Relaxed structures from a DFT study of gaseous ZnMe(NSi2H6); name: (disilylamido)(methyl)zinc

They can include metastable forms and fragments. An ion may have rearranged or come apart. Learned potentials proposed many of the starting structures.

The neutral form of ZnMe(NSi2H6) (1 C, 9 H, 1 N, 2 Si and 1 Zn atoms, singlet), relaxed in ωB97X-D3(BJ):
14
pbc="F F F"
Zn 0.757 0.657 0.472
C 2.073 1.804 1.287
H 1.598 2.526 1.97
H 2.623 2.373 0.52
H 2.805 1.217 1.864
Si -0.626 -0.423 -2.016
N -0.497 -0.436 -0.308
Si -1.472 -1.403 0.715
H -0.359 -1.761 -2.617
H -1.974 0.008 -2.482
H 0.38 0.537 -2.562
H -1.309 -2.86 0.445
H -1.075 -1.149 2.132
H -2.923 -1.09 0.581

The cation of ZnMe(NSi2H6) (1 C, 9 H, 1 N, 2 Si and 1 Zn atoms, charge +1, doublet), relaxed in ωB97X-D3(BJ):
14
pbc="F F F"
Zn 0.822 0.727 0.533
C 2.111 1.87 1.364
H 2.272 1.56 2.407
H 1.753 2.91 1.351
H 3.067 1.814 0.822
Si -0.58 -0.531 -2.101
N -0.484 -0.432 -0.311
Si -1.611 -1.409 0.687
H 0.381 -1.626 -2.382
H -1.972 -0.877 -2.454
H -0.125 0.772 -2.628
H -1.925 -2.634 -0.076
H -0.941 -1.655 1.98
H -2.768 -0.488 0.808

The anion of ZnMe(NSi2H6) (1 C, 9 H, 1 N, 2 Si and 1 Zn atoms, charge -1, doublet), relaxed in ωB97X-D3(BJ):
14
pbc="F F F"
Zn 0.928 0.061 1.383
C 2.243 1.414 0.621
H 1.737 2.387 0.47
H 2.619 1.082 -0.366
H 3.11 1.58 1.282
Si -0.536 0.242 -1.34
N -0.576 -0.497 0.171
Si -1.681 -1.639 0.721
H 0.677 -0.09 -2.159
H -1.705 -0.14 -2.207
H -0.558 1.74 -1.285
H -1.088 -2.979 1.041
H -2.415 -1.238 1.965
H -2.754 -1.921 -0.296
